Relaxed structures from a DFT study of these cases:
- W in place of one Al atom in the top plane of the Al-terminated Al3Ta(110) surface
- W in place of one Al atom 1.1 Å below the Al-terminated Al3Ta(110) surface
- W in place of one Al atom 4.0 Å below the Al-terminated Al3Ta(110) surface
- W in place of one Al atom 5.3 Å below the Al-terminated Al3Ta(110) surface

They can include metastable forms, forms that only their symmetry keeps from distorting, and reference structures, such as a clean host or a free molecule. Many lattices were held, and may come from another functional. Learned potentials proposed many of the starting structures, and made any amorphous part.

A slab (41 Al, 12 Ta and 1 W atoms), relaxed in rev-vdW-DF2 with the first 18 atoms held:
54
Lattice="8.5481 0 0 -4.2741 8.1571 0 0 0 24.4" pbc="T T F"
Al 2.137 1.359 5.5
Al 6.411 1.359 5.5
Al -2.137 4.079 5.5
Al 2.137 4.079 5.5
Al -2.137 6.798 5.5
Al 2.137 6.798 5.5
Ta 0 0 6.859
Al 4.274 0 6.859
Al 0 2.719 6.859
Ta 4.274 2.719 6.859
Ta 0 5.438 6.859
Al 4.274 5.438 6.859
Al 2.137 1.359 8.219
Al 6.411 1.359 8.219
Al -2.137 4.079 8.219
Al 2.137 4.079 8.219
Al -2.137 6.798 8.219
Al 2.137 6.798 8.219
Al 0.001 0 9.583
Ta 4.274 0 9.597
Ta -0.003 2.721 9.615
Al 4.274 2.719 9.592
Al 0.003 5.439 9.591
Ta 4.276 5.436 9.615
Al 2.132 1.363 10.939
Al 6.41 1.357 10.949
Al -2.137 4.079 10.945
Al -2.136 6.8 10.949
Al 2.142 6.794 10.939
Al 2.137 4.079 10.955
Ta -0.001 0 12.294
Al 4.275 0 12.294
Al -0.011 2.719 12.332
Ta 4.263 2.722 12.31
Ta 0.01 5.435 12.309
Al 4.287 5.438 12.332
Al 2.123 1.359 13.632
Al 2.151 6.797 13.632
Al 6.394 1.338 13.67
Al 2.136 4.079 13.665
Al 6.41 4.078 13.657
Al -2.121 6.819 13.67
Ta 4.273 0 14.977
Ta -0.088 2.778 15.05
Ta 4.359 5.379 15.05
Al -0.001 0 15.222
Al 4.313 2.684 15.234
Al -0.042 5.473 15.233
Al 2.15 1.352 16.28
Al 2.134 4.078 16.341
W 6.41 4.078 16.292
Al 2.121 6.804 16.279
Al 6.35 1.393 16.403
Al -2.079 6.762 16.404

A slab (41 Al, 12 Ta and 1 W atoms), relaxed in rev-vdW-DF2 with the first 18 atoms held:
54
Lattice="8.5481 0 0 -4.2741 8.1571 0 0 0 24.4" pbc="T T F"
Al 2.137 1.359 5.5
Al 6.411 1.359 5.5
Al -2.137 4.079 5.5
Al 2.137 4.079 5.5
Al -2.137 6.798 5.5
Al 2.137 6.798 5.5
Ta 0 0 6.859
Al 4.274 0 6.859
Al 0 2.719 6.859
Ta 4.274 2.719 6.859
Ta 0 5.438 6.859
Al 4.274 5.438 6.859
Al 2.137 1.359 8.219
Al 6.411 1.359 8.219
Al -2.137 4.079 8.219
Al 2.137 4.079 8.219
Al -2.137 6.798 8.219
Al 2.137 6.798 8.219
Al 0.001 0 9.569
Ta 4.274 0 9.609
Ta 0 2.719 9.614
Al 4.274 2.715 9.593
Al 0 5.443 9.593
Ta 4.274 5.438 9.614
Al 2.139 1.359 10.943
Al 6.409 1.359 10.944
Al -2.137 4.079 10.949
Al 2.137 4.079 10.949
Al -2.135 6.798 10.944
Al 2.135 6.798 10.944
Ta 0 0 12.282
Al 4.275 0 12.332
Al 0 2.743 12.321
Ta 4.274 2.706 12.327
Al 4.274 5.415 12.321
Ta 0 5.452 12.327
Al 2.119 1.368 13.659
Al 6.429 1.368 13.659
Al -2.138 4.079 13.665
Al 2.137 4.079 13.665
Al -2.155 6.79 13.659
Al 2.155 6.789 13.659
Ta 4.273 0 15.021
Ta -0.001 2.778 15.043
Ta 4.273 5.38 15.043
W 0 0 15.055
Al 4.273 2.678 15.281
Al -0.001 5.479 15.281
Al 2.04 1.32 16.309
Al 6.507 1.32 16.309
Al 2.136 4.079 16.3
Al 6.41 4.079 16.3
Al -2.234 6.838 16.309
Al 2.232 6.838 16.309

A slab (41 Al, 12 Ta and 1 W atoms), relaxed in rev-vdW-DF2 with the first 18 atoms held:
54
Lattice="8.5481 0 0 -4.2741 8.1571 0 0 0 24.4" pbc="T T F"
Al 2.137 1.359 5.5
Al 6.411 1.359 5.5
Al -2.137 4.079 5.5
Al 2.137 4.079 5.5
Al -2.137 6.798 5.5
Al 2.137 6.798 5.5
Ta 0 0 6.859
Al 4.274 0 6.859
Al 0 2.719 6.859
Ta 4.274 2.719 6.859
Ta 0 5.438 6.859
Al 4.274 5.438 6.859
Al 2.137 1.359 8.219
Al 6.411 1.359 8.219
Al -2.137 4.079 8.219
Al 2.137 4.079 8.219
Al -2.137 6.798 8.219
Al 2.137 6.798 8.219
Al 0 0.014 9.578
Ta 0 2.734 9.618
Al 4.274 2.705 9.578
Al 0.001 5.438 9.595
Ta 4.274 5.438 9.611
Ta 0 8.142 9.618
Al 2.137 1.359 10.944
Al 6.411 1.36 10.944
Al 2.168 4.081 10.961
Al 6.38 4.081 10.961
Al -2.168 6.795 10.961
Al 2.168 6.795 10.961
Ta 0 0.027 12.304
Al 0.001 2.736 12.32
Ta 4.274 2.693 12.304
Ta 0 5.438 12.313
Al 0 8.14 12.32
W 4.274 5.438 12.384
Al 2.137 1.359 13.657
Al 6.411 1.36 13.657
Al 2.164 4.081 13.668
Al 6.384 4.081 13.667
Al -2.164 6.795 13.667
Al 2.163 6.795 13.668
Ta 0 2.721 15.016
Ta 0 8.156 15.016
Ta 4.274 5.439 15.093
Al -0.001 5.438 15.213
Al -0.001 0.016 15.293
Al 4.273 2.704 15.293
Al 2.137 1.36 16.31
Al 6.41 1.36 16.31
Al -2.123 4.07 16.326
Al 2.122 4.07 16.326
Al -2.123 6.806 16.326
Al 2.122 6.807 16.326

A slab (41 Al, 12 Ta and 1 W atoms), relaxed in rev-vdW-DF2 with the first 18 atoms held:
54
Lattice="8.5481 0 0 -4.2741 8.1571 0 0 0 24.4" pbc="T T F"
Al 2.137 1.359 5.5
Al 6.411 1.359 5.5
Al -2.137 4.079 5.5
Al 2.137 4.079 5.5
Al -2.137 6.798 5.5
Al 2.137 6.798 5.5
Ta 0 0 6.859
Al 4.274 0 6.859
Al 0 2.719 6.859
Ta 4.274 2.719 6.859
Ta 0 5.438 6.859
Al 4.274 5.438 6.859
Al 2.137 1.359 8.219
Al 6.411 1.359 8.219
Al -2.137 4.079 8.219
Al 2.137 4.079 8.219
Al -2.137 6.798 8.219
Al 2.137 6.798 8.219
Al 0 0 9.597
Ta 4.274 0 9.62
Ta 0.054 2.734 9.649
Al 4.204 2.715 9.589
Al 0.07 5.442 9.589
Ta 4.22 5.423 9.649
Al 2.137 1.336 10.967
Al 6.409 1.372 10.958
Al -2.137 4.079 10.954
W 2.137 4.078 10.975
Al -2.136 6.785 10.958
Al 2.137 6.821 10.967
Ta 0 0 12.332
Al 4.275 0 12.336
Ta 4.218 2.735 12.313
Ta 0.055 5.422 12.313
Al 0.066 2.713 12.353
Al 4.208 5.444 12.353
Al 2.114 1.337 13.7
Al 6.414 1.368 13.67
Al -2.137 4.079 13.655
Al 2.137 4.078 13.708
Al -2.141 6.789 13.67
Al 2.16 6.82 13.7
Ta 4.273 0 15.044
Ta -0.01 2.715 15.06
Ta 4.283 5.442 15.06
Al 8.547 0 15.287
Al 4.259 2.721 15.28
Al 0.014 5.436 15.279
Al 2.135 1.357 16.338
Al 6.406 1.361 16.317
Al -2.137 4.079 16.309
Al 2.136 4.079 16.337
Al -2.133 6.796 16.316
Al 2.138 6.8 16.339
